Relaxed structures: I4/mcm Ta2Ni(211) on Cm AlGa3N4(010) [wurtzite (11-20)]

3 cells of Ta2Ni(211) on 2 of AlGa3N4(010), with [1-31] along [101]; the film is strained by +2.8% and −4.9% in the plane and +0.8% along its normal. The learned potential PET-MAD placed the film on the substrate, for up to three pairs of terminations. DFT then relaxed up to 6 Å on each side of the interface, with the rest of the substrate held and the rest of the film rigid, and the same atoms of each slab alone.

The interface (24 Al, 72 Ga, 96 N, 30 Ni and 60 Ta atoms), relaxed in r2SCAN+rVV10:
282
Lattice="0.0009 10.2742 0 -10.9508 0 0 0 0 43.2" pbc="T T F"
N -10.074 0.645 6.754
N -4.598 0.645 6.754
N -10.047 5.853 6.797
N -4.572 5.853 6.797
N -8.239 8.364 6.81
N -2.763 8.364 6.81
N -8.195 3.216 6.862
N -2.72 3.216 6.862
Ga -9.868 2.449 7.019
Ga -4.393 2.449 7.019
Ga -8.413 5.029 7.004
Ga -2.938 5.029 7.004
Al -9.858 7.612 7.038
Al -4.383 7.612 7.038
Ga -8.393 10.172 7.007
Ga -2.918 10.172 7.007
Ga -5.501 0.002 8.323
Ga -0.025 0.002 8.323
Ga -5.489 5.155 8.323
Ga -0.014 5.155 8.323
Ga -7.281 7.72 8.334
Ga -1.806 7.72 8.334
N -7.305 0.691 8.363
N -1.829 0.691 8.363
Al -7.286 2.589 8.355
Al -1.81 2.589 8.355
N -5.515 3.203 8.373
N -0.04 3.203 8.373
N -7.301 5.781 8.365
N -1.826 5.781 8.365
N -10.914 8.324 8.388
N -5.439 8.324 8.388
N -10.051 0.633 9.943
N -4.576 0.633 9.943
N -10.042 5.814 9.948
N -4.567 5.814 9.948
Ga -8.213 0.014 9.98
Ga -2.738 0.014 9.98
Ga -10.031 2.582 9.981
Ga -4.556 2.582 9.981
N -8.167 3.173 9.962
N -2.692 3.173 9.962
Ga -8.22 5.136 9.974
Ga -2.744 5.136 9.974
Al -10.029 7.716 9.98
Al -4.553 7.716 9.98
N -8.237 8.336 9.956
N -2.762 8.336 9.956
N -7.292 0.689 11.537
N -1.817 0.689 11.537
Al -7.297 2.587 11.537
Al -1.822 2.587 11.537
N -5.51 3.205 11.537
N -0.035 3.205 11.537
Ga -10.941 5.158 11.537
Ga -5.465 5.158 11.537
N -7.299 5.774 11.537
N -1.823 5.774 11.537
Ga -7.298 7.718 11.537
Ga -1.823 7.718 11.537
N -10.909 8.312 11.537
N -5.434 8.312 11.537
Ga -5.475 10.273 11.537
Ga 0.001 10.273 11.537
Ga -8.204 0.021 13.118
Ga -2.728 0.021 13.118
N -10.037 0.637 13.118
N -4.562 0.637 13.118
Ga -10.037 2.581 13.118
Ga -4.561 2.581 13.118
N -8.172 3.175 13.118
N -2.697 3.175 13.118
Ga -8.213 5.136 13.118
Ga -2.737 5.136 13.118
N -10.03 5.827 13.118
N -4.554 5.827 13.118
Al -10.035 7.724 13.118
Al -4.559 7.724 13.118
N -8.247 8.342 13.118
N -2.772 8.342 13.118
N -7.292 0.689 14.698
N -1.817 0.689 14.698
Al -7.297 2.587 14.698
Al -1.822 2.587 14.698
N -5.51 3.205 14.698
N -0.035 3.205 14.698
Ga -10.941 5.158 14.698
Ga -5.465 5.158 14.698
N -7.299 5.774 14.698
N -1.823 5.774 14.698
Ga -7.298 7.718 14.698
Ga -1.823 7.718 14.698
N -10.909 8.312 14.698
N -5.434 8.312 14.698
Ga -5.475 10.273 14.698
Ga 0.001 10.273 14.698
Ga -8.204 0.021 16.279
Ga -2.728 0.021 16.279
N -10.037 0.637 16.279
N -4.562 0.637 16.279
Ga -10.037 2.581 16.279
Ga -4.561 2.581 16.279
N -8.172 3.175 16.279
N -2.697 3.175 16.279
Ga -8.213 5.136 16.279
Ga -2.737 5.136 16.279
N -10.03 5.827 16.279
N -4.554 5.827 16.279
Al -10.035 7.724 16.279
Al -4.559 7.724 16.279
N -8.247 8.342 16.279
N -2.772 8.342 16.279
N -7.292 0.689 17.86
N -1.817 0.689 17.86
Al -7.297 2.587 17.86
Al -1.822 2.587 17.86
N -5.51 3.205 17.86
N -0.035 3.205 17.86
Ga -10.941 5.158 17.86
Ga -5.465 5.158 17.86
N -7.299 5.774 17.86
N -1.823 5.774 17.86
Ga -7.298 7.718 17.86
Ga -1.823 7.718 17.86
N -10.909 8.312 17.86
N -5.434 8.312 17.86
Ga -5.475 10.273 17.86
Ga 0.001 10.273 17.86
Ga -8.214 0.015 19.425
Ga -2.722 0.016 19.425
N -10.045 0.629 19.443
N -4.541 0.649 19.411
Ga -10.042 2.578 19.44
Ga -4.537 2.585 19.416
N -8.184 3.183 19.423
N -2.682 3.193 19.444
N -4.537 5.824 19.427
Al -4.541 7.719 19.39
N -8.277 8.34 19.41
Ga -8.229 5.139 19.453
Ga -2.716 5.147 19.477
N -10.053 5.819 19.483
Al -10.06 7.721 19.481
N -2.75 8.333 19.458
N -5.484 8.342 20.873
Ga -5.473 0.018 20.973
N -7.279 0.697 20.982
N -1.809 0.711 20.977
Al -7.281 2.594 20.978
Al -1.805 2.615 21.026
N -5.497 3.211 20.971
N -0.014 3.21 21.029
Ga -5.473 5.142 20.979
Ga -7.324 7.713 20.968
Ga -0.014 10.252 21.022
Ga -10.935 5.155 21.102
N -7.303 5.771 21.053
N -1.825 5.771 21.116
Ga -1.82 7.706 21.072
N -10.927 8.289 21.125
Al -4.621 7.725 22.392
Ga -2.737 0.043 22.521
N -9.986 0.628 22.529
N -4.545 0.714 22.533
N -4.582 5.85 22.532
N -8.311 8.33 22.488
Ga -8.181 10.253 22.538
Ga -9.992 2.567 22.579
Ga -4.529 2.644 22.556
N -8.149 3.19 22.551
N -2.683 3.233 22.614
N -2.873 8.389 22.551
Ga -8.157 5.144 22.683
N -10.012 5.787 22.719
Ga -2.74 5.211 22.752
Al -10.047 7.702 22.774
N -5.594 8.384 23.763
N -1.671 0.612 23.995
N -5.533 3.326 24.035
Ga -5.446 0.036 24.097
Al -7.246 2.507 24.074
Ga -7.359 7.866 24.098
Ga -10.641 0.159 24.238
N -7.348 0.602 24.153
Al -1.846 2.541 24.166
N -0.026 3.108 24.158
Ga -5.479 5.394 24.158
Ga -10.411 4.99 24.437
Ga -2.705 8.042 24.43
N -7.46 5.813 24.46
N -2.261 6.04 24.51
N -10.495 8.178 24.654
Ni -4.932 8.142 25.516
Ni -8.628 1.255 25.598
Ni -1.493 4.639 25.65
Ta -1.777 0.283 25.964
Ta -5.177 3.494 26.008
Ta -8.929 7.147 26.016
Ta -0.804 7.194 26.086
Ta -10.694 2.605 26.2
Ta -8.125 3.962 26.337
Ta -3.505 5.95 26.261
Ta -7.144 9.552 26.271
Ta -4.497 0.337 26.546
Ta -6.326 6.169 26.651
Ta -10.052 9.623 26.678
Ni -10.348 5.133 26.77
Ni -2.989 8.487 26.788
Ni -6.699 1.803 26.869
Ta -2.649 2.734 26.91
Ni -1.095 9.068 28.041
Ni -8.423 5.739 28.104
Ni -4.774 2.251 28.216
Ta -8.721 1.284 28.304
Ta -1.39 4.721 28.332
Ta -5.068 8.101 28.268
Ta -8.004 8.298 28.626
Ta -0.659 1.418 28.662
Ta -4.359 4.872 28.683
Ta -10.525 7.057 28.686
Ta -3.152 0.151 28.813
Ta -6.89 3.657 28.782
Ta -6.183 0.315 29.072
Ta -9.785 3.781 29.075
Ta -2.495 7.178 29.057
Ni -6.47 6.211 29.288
Ni -10.117 9.619 29.288
Ni -2.815 2.775 29.396
Ni -0.876 3.314 30.532
Ni -4.544 6.745 30.521
Ni -8.197 10.161 30.525
Ta -8.506 5.756 30.737
Ta -1.195 9.151 30.715
Ta -4.867 2.315 30.766
Ta -7.8 2.454 31.088
Ta -0.499 5.879 31.088
Ta -4.149 9.304 31.088
Ta -10.294 1.252 31.187
Ta -2.993 4.677 31.187
Ta -6.643 8.102 31.187
Ta -2.283 1.377 31.517
Ta -5.933 4.801 31.517
Ta -9.582 8.226 31.517
Ni -6.245 0.391 31.724
Ni -9.894 3.815 31.724
Ni -2.594 7.24 31.724
Ni -4.309 0.936 32.92
Ni -7.959 4.361 32.92
Ni -0.658 7.785 32.92
Ta -0.985 3.393 33.163
Ta -4.635 6.818 33.163
Ta -8.285 10.243 33.163
Ta -0.267 0.087 33.5
Ta -3.917 3.512 33.5
Ta -7.567 6.937 33.5
Ta -6.421 2.29 33.551
Ta -10.07 5.715 33.551
Ta -2.77 9.139 33.551
Ta -9.375 2.436 33.928
Ta -2.074 5.861 33.928
Ta -5.724 9.286 33.928
Ni -2.335 1.451 34.11
Ni -5.985 4.876 34.11
Ni -9.635 8.3 34.11
Ta -4.382 0.989 35.45
Ni -0.463 2.024 35.458
Ta -8.032 4.414 35.45
Ni -4.113 5.449 35.458
Ta -0.731 7.838 35.45
Ni -7.763 8.874 35.458
Ta -7.309 1.156 35.792
Ta -0.008 4.58 35.792
Ta -3.658 8.005 35.792
Ta -2.577 3.375 35.857
Ta -6.227 6.799 35.857
Ta -9.877 10.224 35.857
Ta -1.837 0.008 36.132
Ta -5.487 3.432 36.132
Ta -9.137 6.857 36.132
Ni -9.328 2.515 36.516
Ni -2.027 5.94 36.516
Ni -5.677 9.365 36.516

The strained slab of I4/mcm Ta2Ni(211) alone (30 Ni and 60 Ta atoms), relaxed in r2SCAN+rVV10:
90
Lattice="0.0009 10.2742 0 -10.9508 0 0 0 0 24" pbc="T T F"
Ni -8.713 1.265 6.582
Ni -1.412 4.69 6.582
Ni -5.061 8.115 6.581
Ta -1.588 0.327 6.958
Ta -5.238 3.752 6.958
Ta -8.888 7.176 6.958
Ta -4.536 0.371 7.187
Ta -10.751 2.592 7.216
Ta -8.186 3.796 7.186
Ta -3.45 6.017 7.217
Ta -0.885 7.221 7.186
Ta -7.1 9.442 7.216
Ni -6.652 1.741 7.579
Ta -2.711 2.752 7.597
Ni -10.302 5.165 7.579
Ta -6.361 6.177 7.597
Ni -3.001 8.59 7.579
Ta -10.011 9.602 7.597
Ni -4.77 2.291 8.97
Ni -8.42 5.716 8.97
Ni -1.119 9.14 8.97
Ta -8.675 1.313 9.142
Ta -1.374 4.738 9.142
Ta -5.024 8.163 9.142
Ta -0.668 1.451 9.54
Ta -4.318 4.876 9.54
Ta -7.968 8.301 9.54
Ta -3.204 0.236 9.613
Ta -6.854 3.661 9.613
Ta -10.504 7.085 9.613
Ta -6.133 0.373 9.941
Ta -9.783 3.797 9.941
Ta -2.482 7.222 9.941
Ni -2.806 2.814 10.18
Ni -6.456 6.239 10.18
Ni -10.106 9.663 10.18
Ni -0.882 3.357 11.381
Ni -4.532 6.782 11.381
Ni -8.182 10.207 11.381
Ta -4.832 2.353 11.603
Ta -8.482 5.778 11.603
Ta -1.181 9.203 11.603
Ta -7.785 2.493 11.948
Ta -0.485 5.918 11.948
Ta -4.135 9.343 11.948
Ta -10.279 1.291 12.047
Ta -2.978 4.716 12.047
Ta -6.628 8.141 12.047
Ta -2.268 1.416 12.377
Ta -5.918 4.84 12.377
Ta -9.568 8.265 12.377
Ni -6.23 0.429 12.584
Ni -9.88 3.854 12.584
Ni -2.579 7.279 12.584
Ni -4.295 0.975 13.78
Ni -7.945 4.4 13.78
Ni -0.644 7.824 13.78
Ta -8.271 0.008 14.023
Ta -0.97 3.432 14.023
Ta -4.62 6.857 14.023
Ta -0.252 0.126 14.36
Ta -6.406 2.329 14.411
Ta -3.902 3.551 14.36
Ta -10.056 5.753 14.411
Ta -7.552 6.976 14.36
Ta -2.755 9.178 14.411
Ta -9.36 2.475 14.788
Ta -2.059 5.9 14.788
Ta -5.709 9.325 14.788
Ni -2.321 1.49 14.97
Ni -5.971 4.915 14.97
Ni -9.621 8.339 14.97
Ta -4.367 1.028 16.31
Ni -0.448 2.063 16.318
Ta -8.017 4.453 16.31
Ni -4.098 5.488 16.318
Ta -0.716 7.877 16.31
Ni -7.748 8.913 16.318
Ta -7.295 1.195 16.652
Ta -2.562 3.414 16.717
Ta -10.945 4.62 16.652
Ta -6.212 6.838 16.717
Ta -3.644 8.044 16.652
Ta -9.862 10.263 16.717
Ta -1.822 0.046 16.992
Ta -5.472 3.471 16.992
Ta -9.122 6.896 16.992
Ni -9.313 2.554 17.376
Ni -2.012 5.979 17.376
Ni -5.662 9.404 17.376

The interface (24 Al, 72 Ga, 96 N, 30 Ni and 60 Ta atoms), relaxed in r2SCAN+rVV10:
282
Lattice="0.0009 10.2742 0 -10.9508 0 0 0 0 44.8" pbc="T T F"
N -10.074 0.645 7.056
N -4.598 0.645 7.056
N -10.047 5.853 7.098
N -4.572 5.853 7.098
N -8.239 8.364 7.112
N -2.763 8.364 7.112
N -8.195 3.216 7.164
N -2.72 3.216 7.164
Ga -9.868 2.449 7.321
Ga -4.393 2.449 7.321
Ga -8.413 5.029 7.305
Ga -2.938 5.029 7.305
Al -9.858 7.612 7.339
Al -4.383 7.612 7.339
Ga -8.393 10.172 7.308
Ga -2.918 10.172 7.308
Ga -5.501 0.002 8.625
Ga -0.025 0.002 8.625
Ga -5.489 5.155 8.625
Ga -0.014 5.155 8.625
Ga -7.281 7.72 8.636
Ga -1.806 7.72 8.636
N -7.305 0.691 8.665
N -1.829 0.691 8.665
Al -7.286 2.589 8.657
Al -1.81 2.589 8.657
N -5.515 3.203 8.675
N -0.04 3.203 8.675
N -7.301 5.781 8.666
N -1.826 5.781 8.666
N -10.914 8.324 8.69
N -5.439 8.324 8.69
N -10.051 0.633 10.245
N -4.576 0.633 10.245
Ga -8.213 0.014 10.282
Ga -2.738 0.014 10.282
Ga -10.031 2.582 10.282
Ga -4.556 2.582 10.282
N -8.167 3.173 10.263
N -2.692 3.173 10.263
Ga -8.22 5.136 10.276
Ga -2.744 5.136 10.276
N -10.042 5.814 10.25
N -4.567 5.814 10.25
Al -10.029 7.716 10.282
Al -4.553 7.716 10.282
N -8.237 8.336 10.258
N -2.762 8.336 10.258
N -7.292 0.689 11.839
N -1.817 0.689 11.839
Al -7.297 2.587 11.839
Al -1.822 2.587 11.839
N -5.51 3.205 11.839
N -0.035 3.205 11.839
Ga -10.941 5.158 11.839
Ga -5.465 5.158 11.839
N -7.299 5.774 11.839
N -1.823 5.774 11.839
Ga -7.298 7.718 11.839
Ga -1.823 7.718 11.839
N -10.909 8.312 11.839
N -5.434 8.312 11.839
Ga -5.475 10.273 11.839
Ga 0.001 10.273 11.839
Ga -8.204 0.021 13.419
Ga -2.728 0.021 13.419
N -10.037 0.637 13.419
N -4.562 0.637 13.419
Ga -10.037 2.581 13.419
Ga -4.561 2.581 13.419
N -8.172 3.175 13.419
N -2.697 3.175 13.419
Ga -8.213 5.136 13.419
Ga -2.737 5.136 13.419
N -10.03 5.827 13.419
N -4.554 5.827 13.419
Al -10.035 7.724 13.419
Al -4.559 7.724 13.419
N -8.247 8.342 13.419
N -2.772 8.342 13.419
N -7.292 0.689 15
N -1.817 0.689 15
Al -7.297 2.587 15
Al -1.822 2.587 15
N -5.51 3.205 15
N -0.035 3.205 15
Ga -10.941 5.158 15
Ga -5.465 5.158 15
N -7.299 5.774 15
N -1.823 5.774 15
Ga -7.298 7.718 15
Ga -1.823 7.718 15
N -10.909 8.312 15
N -5.434 8.312 15
Ga -5.475 10.273 15
Ga 0.001 10.273 15
Ga -8.204 0.021 16.581
Ga -2.728 0.021 16.581
N -10.037 0.637 16.581
N -4.562 0.637 16.581
Ga -10.037 2.581 16.581
Ga -4.561 2.581 16.581
N -8.172 3.175 16.581
N -2.697 3.175 16.581
Ga -8.213 5.136 16.581
Ga -2.737 5.136 16.581
N -10.03 5.827 16.581
N -4.554 5.827 16.581
Al -10.035 7.724 16.581
Al -4.559 7.724 16.581
N -8.247 8.342 16.581
N -2.772 8.342 16.581
N -7.292 0.689 18.162
N -1.817 0.689 18.162
Al -7.297 2.587 18.162
Al -1.822 2.587 18.162
N -5.51 3.205 18.162
N -0.035 3.205 18.162
Ga -10.941 5.158 18.162
Ga -5.465 5.158 18.162
N -7.299 5.774 18.162
N -1.823 5.774 18.162
Ga -7.298 7.718 18.162
Ga -1.823 7.718 18.162
N -10.909 8.312 18.162
N -5.434 8.312 18.162
Ga -5.475 10.273 18.162
Ga 0.001 10.273 18.162
Ga -2.728 0.017 19.748
N -10.021 0.649 19.73
N -4.561 0.636 19.747
Ga -10.02 2.588 19.724
Ga -4.56 2.579 19.728
N -8.163 3.175 19.75
N -2.703 3.183 19.711
Ga -8.217 5.139 19.747
Ga -2.746 5.142 19.739
N -10.036 5.825 19.747
Al -10.026 7.726 19.726
Al -4.562 7.715 19.728
N -2.775 8.344 19.729
Ga -8.191 0.021 19.767
N -4.567 5.815 19.755
N -8.238 8.344 19.753
Ga -10.931 0.018 21.306
N -1.801 0.688 21.331
Al -7.283 2.571 21.334
Al -1.802 2.584 21.256
N -5.51 3.196 21.297
N -0.02 3.221 21.289
Ga -5.503 5.143 21.336
Ga -0.013 5.171 21.331
N -7.329 5.779 21.341
N -1.842 5.798 21.326
Ga -1.819 7.741 21.306
N -10.914 8.343 21.271
N -5.448 8.303 21.283
Ga -5.468 10.25 21.325
N -7.282 0.67 21.381
Ga -7.302 7.724 21.353
Ga -4.555 2.565 22.85
N -2.721 3.195 22.764
Al -4.584 7.692 22.845
Al -10.033 7.774 22.832
N -2.812 8.378 22.848
N -4.536 0.624 22.898
N -9.993 0.673 22.879
Ga -9.989 2.612 22.852
N -8.147 3.177 22.908
Ga -8.257 5.123 22.906
Ga -2.807 5.136 22.87
N -4.613 5.807 22.92
N -10.047 5.894 22.893
N -8.252 8.364 22.941
Ga -8.153 0.042 23.033
Ga -2.683 0.06 22.963
Al -1.766 2.681 24.282
N -10.926 3.406 24.321
N -5.551 8.264 24.31
N -0.06 8.322 24.301
Ga 0 0.081 24.444
N -5.485 3.181 24.403
N -1.775 0.838 24.516
N -7.401 5.656 24.519
N -1.991 5.707 24.517
Ga -1.993 7.778 24.469
Ga -5.25 10.225 24.522
Al -7.336 2.697 24.581
Ga -5.381 5.226 24.64
Ga -0.002 5.496 24.553
Ga -7.529 7.721 24.634
N -7.306 0.749 24.693
Ta -4.54 2.823 26.145
Ta -2.258 4.543 26.192
Ta -10.434 3.473 26.254
Ta -5.273 8.044 26.271
Ta -10.787 8.387 26.314
Ta -9.29 0.702 26.424
Ta -7.678 5.409 26.473
Ta -6.484 0.788 26.657
Ta -1.325 1.341 26.674
Ni -8.066 2.93 26.992
Ni -0.249 5.892 27.025
Ta -2.534 7.633 26.98
Ni -4.143 10.193 27.009
Ta -4.723 5.448 27.243
Ta -8.162 8.578 27.171
Ni -10.043 2.138 28.354
Ni -6.141 9.186 28.438
Ni -2.522 5.622 28.473
Ta -6.097 3.345 28.583
Ta -9.58 6.715 28.718
Ta -2.376 10.013 28.732
Ta -3.151 3.007 28.768
Ta -10.389 9.848 28.871
Ta -0.574 4.166 29.033
Ta -6.712 6.509 28.984
Ta -7.904 0.944 29.06
Ta -4.188 7.718 29.157
Ta -8.657 4.157 29.371
Ta -4.993 0.869 29.463
Ni -1.003 1.686 29.534
Ta -1.194 7.552 29.49
Ni -4.543 5.15 29.705
Ni -8.164 8.626 29.684
Ni -2.874 1.209 30.82
Ni -6.527 4.618 30.814
Ni -10.124 8.06 30.867
Ta -9.888 2.195 31.023
Ta -2.526 5.604 31.092
Ta -6.175 9.074 31.091
Ta -6.934 2.081 31.387
Ta -10.559 5.462 31.371
Ta -3.244 8.916 31.424
Ta -4.392 3.236 31.454
Ta -8.052 6.652 31.509
Ta -0.736 10.107 31.452
Ta -1.466 3.136 31.841
Ta -5.116 6.561 31.841
Ta -8.766 9.986 31.841
Ni -4.796 0.694 32.061
Ni -8.446 4.118 32.061
Ni -1.145 7.543 32.061
Ni -6.736 0.152 33.247
Ni -10.386 3.576 33.247
Ni -3.086 7.001 33.247
Ta -2.764 1.124 33.488
Ta -6.414 4.549 33.488
Ta -10.064 7.973 33.488
Ta -10.777 0.999 33.81
Ta -3.477 4.423 33.81
Ta -7.127 7.848 33.81
Ta -8.274 2.228 33.888
Ta -0.973 5.653 33.888
Ta -4.623 9.078 33.888
Ta -5.334 2.08 34.241
Ta -8.984 5.505 34.241
Ta -1.683 8.93 34.241
Ni -1.395 3.056 34.44
Ni -5.045 6.481 34.44
Ni -8.695 9.906 34.44
Ta -6.648 0.087 35.816
Ni -3.288 2.48 35.757
Ta -10.298 3.511 35.816
Ni -6.938 5.905 35.757
Ta -2.997 6.936 35.816
Ni -10.588 9.329 35.757
Ta -1.206 1.123 36.178
Ta -7.421 3.354 36.201
Ta -4.856 4.547 36.178
Ta -0.121 6.778 36.201
Ta -8.506 7.972 36.178
Ta -3.771 10.203 36.201
Ta -9.251 1.049 36.431
Ta -1.951 4.474 36.431
Ta -5.601 7.899 36.431
Ni -5.289 2.039 36.866
Ni -8.939 5.463 36.866
Ni -1.638 8.888 36.866
Ni -7.317 1.427 37.84
Ni -0.016 4.852 37.84
Ni -3.666 8.277 37.84

The strained slab of I4/mcm Ta2Ni(211) alone (30 Ni and 60 Ta atoms), relaxed in r2SCAN+rVV10:
90
Lattice="0.0009 10.2742 0 -10.9508 0 0 0 0 25.6" pbc="T T F"
Ta -9.386 0.782 7.03
Ta -2.084 4.206 7.03
Ta -5.734 7.631 7.031
Ta -6.489 0.731 7.325
Ta -10.14 4.156 7.325
Ta -2.838 7.581 7.325
Ta -3.885 1.849 7.39
Ta -7.533 5.272 7.39
Ta -0.233 8.697 7.391
Ta -1 1.782 7.69
Ni -7.948 2.804 7.724
Ta -4.649 5.207 7.69
Ni -0.647 6.229 7.724
Ta -8.299 8.633 7.69
Ni -4.296 9.655 7.724
Ni -9.868 2.238 9.042
Ni -2.566 5.663 9.042
Ni -6.216 9.088 9.042
Ta -5.948 3.227 9.175
Ta -9.598 6.652 9.175
Ta -2.297 10.076 9.175
Ta -3.015 3.083 9.613
Ta -6.664 6.507 9.613
Ta -10.315 9.932 9.613
Ta -7.781 0.879 9.727
Ta -0.48 4.304 9.726
Ta -4.13 7.729 9.726
Ta -4.852 0.741 10.052
Ta -8.502 4.165 10.052
Ta -1.2 7.59 10.052
Ni -0.876 1.731 10.263
Ni -4.526 5.156 10.263
Ni -8.175 8.581 10.263
Ni -2.795 1.179 11.463
Ni -6.445 4.603 11.463
Ni -10.095 8.028 11.463
Ta -9.794 2.183 11.689
Ta -2.493 5.608 11.689
Ta -6.143 9.033 11.689
Ta -6.84 2.067 12.025
Ta -10.49 5.492 12.025
Ta -3.189 8.917 12.025
Ta -4.35 3.235 12.129
Ta -7.999 6.659 12.129
Ta -0.699 10.084 12.129
Ta -1.415 3.118 12.475
Ta -5.065 6.542 12.475
Ta -8.715 9.967 12.475
Ni -4.745 0.675 12.695
Ni -8.395 4.1 12.695
Ni -1.094 7.524 12.695
Ni -6.686 0.133 13.881
Ni -10.336 3.558 13.881
Ni -3.035 6.983 13.881
Ta -2.713 1.105 14.122
Ta -6.363 4.53 14.122
Ta -10.013 7.955 14.122
Ta -10.727 0.98 14.444
Ta -3.426 4.405 14.444
Ta -7.076 7.83 14.444
Ta -8.223 2.21 14.522
Ta -0.923 5.634 14.522
Ta -4.572 9.059 14.522
Ta -5.283 2.062 14.875
Ta -8.933 5.486 14.875
Ta -1.632 8.911 14.875
Ni -1.344 3.038 15.074
Ni -4.994 6.463 15.074
Ni -8.644 9.887 15.074
Ni -3.237 2.461 16.391
Ni -6.887 5.886 16.391
Ni -10.537 9.311 16.391
Ta -6.598 0.068 16.45
Ta -10.247 3.493 16.45
Ta -2.947 6.918 16.45
Ta -1.155 1.104 16.812
Ta -7.371 3.335 16.835
Ta -4.805 4.529 16.812
Ta -0.07 6.76 16.835
Ta -8.455 7.954 16.812
Ta -3.72 10.184 16.835
Ta -9.201 1.031 17.066
Ta -1.9 4.455 17.066
Ta -5.55 7.88 17.066
Ni -5.238 2.02 17.5
Ni -8.888 5.445 17.5
Ni -1.587 8.87 17.5
Ni -7.266 1.409 18.474
Ni -10.916 4.833 18.474
Ni -3.615 8.258 18.474
